Relaxed structures from a DFT study of interstitial F in amorphous InGaZnO4

They can include metastable forms and reference structures, such as a clean host or a free molecule. Learned potentials proposed many of the starting structures, and made any amorphous part.

A periodic cell (FGa24In24O96Zn24, charge -1), relaxed in r2SCAN:
169
Lattice="12.9318 0 0 0 12.9318 0 0 0 12.9318" pbc="T T T"
Ga 4.258 2.378 0.048
O 10.515 7.85 0.01
O 11.069 1.652 0.073
In 7.678 3.474 0.216
O 4.608 8.623 0.168
Zn 2.749 9.08 0.222
O 0.09 6.361 0.33
Zn 11.087 6.078 0.402
In 6.364 7.148 0.385
O 1.68 11.905 0.457
O 7.859 1.365 0.567
O 2.456 1.639 0.586
Ga 3.276 5.491 0.678
O 7.73 5.535 0.737
O 4.854 0.69 0.785
Ga 1.284 3.003 0.844
Ga 0.259 10.878 1.041
O 1.115 9.205 1.077
In 5.638 10.173 1.164
O 4.865 5.959 1.376
In 10.958 3.252 1.53
Ga 0.547 7.562 1.634
Ga 8.7 11.592 1.569
Zn 2.944 12.818 1.584
O 2.058 4.445 1.652
F 4.44 3.168 1.781
Zn 10.427 8.625 1.757
O 6.827 8.622 1.928
O 12.869 2.578 1.973
O 8.904 3.341 2.041
O 6.879 11.767 1.963
O 10.822 5.33 2.236
O 4.109 11.232 2.323
O 9.564 10.197 2.41
O 1.952 6.742 2.489
O 9.662 12.885 2.496
In 8.704 5.46 2.577
O 12.167 8.11 2.824
O 12.603 11.076 2.764
In 5.352 0.073 2.949
In 8.419 1.494 2.882
Zn 5.301 5.349 3.081
O 9.378 7.446 3.099
O 3.191 0.789 3.286
O 6.448 1.776 3.314
Ga 1.466 5.029 3.344
Zn 3.389 2.709 3.532
Zn 10.874 11.644 3.468
In 8.022 8.988 3.575
Ga 12.93 2.379 3.836
O 2.392 9.121 3.846
Zn 0.412 9.638 3.819
O 11.126 2.749 3.894
O 7.101 5.035 3.865
Ga 2.93 7.41 3.916
In 11.16 6.567 3.978
Ga 3.661 10.485 3.978
O 1.589 3.296 4.069
O 4.691 6.98 4.077
O 4.535 4 4.33
O 12.835 5.381 4.349
O 5.265 9.726 4.415
O 0.316 0.757 4.612
Ga 2.096 0.321 4.786
In 6.4 3.17 4.877
O 2.357 5.878 4.895
O 8.525 2.27 5.048
O 9.481 5.197 4.964
O 8.216 10.39 5.022
O 2.563 11.509 5.028
O 5.368 12.454 4.997
Ga 10.024 3.371 5.19
O 7.265 7.61 5.281
O 10.693 11.975 5.348
Ga 5.446 8.179 5.395
Ga 7.64 5.782 5.607
Zn 6.476 11.008 5.644
Zn 4.224 5.519 5.734
O 0.24 9.592 5.713
O 3.066 1.469 5.862
Ga 0.863 5.41 5.987
O 11.316 7.159 5.984
Zn 12.151 12.838 6.186
O 6.182 4.84 6.37
Ga 9.406 11.113 6.411
O 4.358 7.369 6.645
Zn 1.573 10.761 6.57
In 4.777 0.576 6.672
Zn 8.058 1.244 6.682
O 6.245 2.115 6.724
O 0.544 3.769 6.746
Ga 12.674 8.189 6.714
O 7.813 12.217 6.835
O 10.467 3.585 6.938
O 6.04 9.482 6.978
O 0.945 12.57 7.019
O 3.356 4.547 7.231
In 10.366 5.706 7.155
O 0.884 6.738 7.24
O 9.619 9.378 7.177
In 2.286 2.728 7.27
O 8.389 6.213 7.345
In 7.86 8.405 7.301
In 5.274 3.741 8.021
O 2.512 9.999 8.028
O 11.714 1.098 8.094
In 4.257 8.895 8.071
O 10.28 11.654 8.097
In 12.096 3.262 8.307
O 4.077 1.95 8.364
O 5.138 12.413 8.392
O 12.411 8.698 8.454
Zn 2.817 5.843 8.623
O 8.515 1.175 8.684
O 11.581 5.335 8.748
Zn 10.772 9.824 8.737
Ga 10.211 0.351 8.921
In 7.151 12.316 8.865
In 0.579 0.165 8.963
O 1.201 2.341 9.052
Zn 12.825 6.714 9.12
O 7.332 7.778 9.205
Zn 7.68 5.865 9.333
O 3.043 7.572 9.302
O 6.662 4.153 9.564
In 1.279 9.462 9.639
O 3.984 4.477 9.711
Ga 4.43 0.727 9.774
O 0.106 11.216 9.791
O 7.747 10.704 9.935
Zn 7.466 2.359 10.042
O 5.112 9.343 10.006
O 11.208 2.992 10.208
O 1.273 5.416 10.165
O 3.109 12.366 10.267
Ga 6.907 9.129 10.395
O 6.292 0.748 10.483
O 9.233 5.846 10.532
In 2.255 3.517 10.605
O 10.209 9.323 10.571
O 10.238 12.777 10.723
O 0.198 7.912 10.836
Ga 10.016 4.244 10.971
Zn 4.124 10.838 10.953
O 0.144 0.676 11.08
Ga 5.176 4.555 11.127
In 4.061 7.77 11.1
Zn 9.272 10.921 11.145
O 3.571 1.815 11.159
O 2.658 9.564 11.267
Zn 11.965 11.924 11.261
O 8.711 2.953 11.378
Zn 9.216 7.637 11.384
O 5.552 6.318 11.45
Ga 12.114 2.235 11.624
Ga 1.025 6.478 11.67
In 2.079 0.337 11.842
Zn 11.728 8.935 11.77
O 7.523 8.428 11.977
O 0.673 3.253 12.06
O 5.856 3.184 12.193
O 5.528 11.173 12.24
Zn 9.457 0.866 12.347
O 3.488 4.157 12.321
O 2.635 6.862 12.489
In 6.524 0.003 12.59
O 10.822 4.373 12.611
O 11.903 10.67 12.692
O 8.606 11.868 12.685

A periodic cell (FGa24In24O96Zn24, charge -1), relaxed in HSE06:
169
Lattice="12.9318 0 0 0 12.9318 0 0 0 12.9318" pbc="T T T"
Ga 4.251 2.379 0.045
O 10.518 7.848 0.008
O 11.065 1.669 0.062
In 7.673 3.472 0.211
O 4.616 8.629 0.163
Zn 2.745 9.064 0.201
O 0.1 6.402 0.31
Zn 11.113 6.083 0.418
In 6.356 7.148 0.388
O 1.684 11.927 0.459
O 7.845 1.37 0.56
O 2.45 1.648 0.579
Ga 3.279 5.491 0.673
O 4.85 0.698 0.792
Ga 1.287 3.015 0.841
O 7.706 5.523 0.754
Ga 0.277 10.884 1.038
O 1.135 9.214 1.099
In 5.63 10.172 1.176
O 4.854 5.973 1.383
In 10.955 3.258 1.523
O 2.044 4.465 1.647
Ga 0.552 7.574 1.637
Ga 8.674 11.593 1.577
Zn 2.969 12.833 1.576
F 4.431 3.174 1.775
Zn 10.418 8.622 1.758
O 6.82 8.628 1.928
O 12.861 2.588 1.955
O 8.907 3.334 2.028
O 6.862 11.765 1.974
O 10.812 5.329 2.244
O 4.115 11.231 2.341
O 9.542 10.194 2.4
O 1.928 6.745 2.514
O 9.633 12.889 2.494
In 8.704 5.454 2.571
O 12.592 11.071 2.749
O 12.157 8.102 2.815
In 8.412 1.505 2.875
In 5.355 0.061 2.974
Zn 5.307 5.359 3.086
O 9.368 7.438 3.097
O 3.21 0.793 3.296
O 6.454 1.755 3.334
Ga 1.452 5.031 3.349
Zn 10.853 11.635 3.443
Zn 3.387 2.72 3.524
In 8.019 8.976 3.57
Ga 12.928 2.361 3.811
Zn 0.409 9.645 3.818
O 11.132 2.745 3.886
O 7.111 5.027 3.86
Ga 2.919 7.401 3.932
O 2.388 9.111 3.865
O 1.576 3.291 4.045
In 11.156 6.569 3.971
Ga 3.649 10.476 3.985
O 4.677 6.975 4.085
O 4.548 3.993 4.33
O 12.829 5.391 4.359
O 5.244 9.719 4.435
O 0.33 0.748 4.592
Ga 2.108 0.322 4.782
In 6.405 3.17 4.871
O 2.352 5.862 4.9
O 8.532 2.271 5.044
O 9.481 5.192 4.955
O 8.2 10.37 5.014
O 2.559 11.51 5.03
O 5.367 12.454 5.015
Ga 10.03 3.37 5.178
O 7.256 7.599 5.28
O 10.675 11.954 5.328
Ga 5.442 8.171 5.399
Ga 7.647 5.775 5.601
Zn 6.465 10.99 5.649
Zn 4.227 5.512 5.735
O 0.227 9.608 5.71
O 3.044 1.445 5.902
Ga 0.857 5.42 5.991
O 11.292 7.181 5.965
Zn 12.157 12.784 6.136
O 6.205 4.822 6.365
Ga 9.392 11.105 6.402
O 4.359 7.363 6.643
Zn 1.577 10.758 6.58
In 4.777 0.581 6.676
Zn 8.044 1.229 6.671
O 6.24 2.111 6.705
Ga 12.648 8.209 6.704
O 0.576 3.79 6.779
O 7.814 12.205 6.84
O 10.497 3.603 6.912
O 6.034 9.459 6.986
O 0.904 12.55 7.032
In 10.376 5.712 7.13
O 3.394 4.531 7.243
O 0.857 6.767 7.211
O 9.584 9.384 7.183
In 2.304 2.736 7.291
O 8.406 6.21 7.331
In 7.849 8.389 7.289
In 5.292 3.727 8.015
O 2.514 9.965 8.029
O 11.69 1.131 8.134
In 4.257 8.87 8.076
O 10.294 11.657 8.078
In 12.093 3.283 8.305
O 4.097 1.952 8.369
O 12.408 8.725 8.443
O 5.15 12.433 8.388
O 8.503 1.154 8.687
O 11.594 5.355 8.709
Zn 2.867 5.809 8.662
Zn 10.748 9.817 8.731
In 0.53 0.197 8.949
Ga 10.199 0.338 8.922
In 7.145 12.311 8.863
O 1.209 2.339 9.051
Zn 12.848 6.725 9.093
O 7.341 7.772 9.191
Zn 7.704 5.856 9.321
O 3.097 7.541 9.307
O 6.661 4.146 9.549
In 1.275 9.494 9.639
O 3.987 4.441 9.723
Ga 4.44 0.733 9.784
O 0.148 11.253 9.803
O 7.73 10.71 9.941
Zn 7.468 2.355 10.048
O 5.122 9.331 10.003
O 11.228 3.037 10.218
O 1.29 5.419 10.168
O 3.162 12.367 10.314
Ga 6.915 9.115 10.381
O 6.29 0.744 10.496
O 9.246 5.845 10.53
In 2.249 3.513 10.616
O 10.202 9.333 10.575
O 10.241 12.764 10.723
O 0.213 7.927 10.812
Ga 10.015 4.25 10.991
Zn 4.15 10.821 10.969
O 0.154 0.695 11.083
Ga 5.169 4.55 11.132
In 4.078 7.772 11.103
Zn 9.256 10.93 11.145
O 3.559 1.823 11.161
O 2.666 9.55 11.25
Zn 11.98 11.937 11.263
O 8.703 2.974 11.381
Zn 9.218 7.636 11.39
O 5.538 6.307 11.465
Ga 12.118 2.248 11.621
Ga 1.041 6.503 11.655
In 2.08 0.339 11.836
Zn 11.724 8.935 11.763
O 7.512 8.405 11.964
O 0.674 3.261 12.062
O 5.851 3.192 12.201
O 3.484 4.158 12.324
O 5.536 11.178 12.273
Zn 9.463 0.843 12.373
O 2.643 6.867 12.489
In 6.511 0.009 12.602
O 10.815 4.383 12.627
O 11.938 10.668 12.68
O 8.599 11.875 12.698
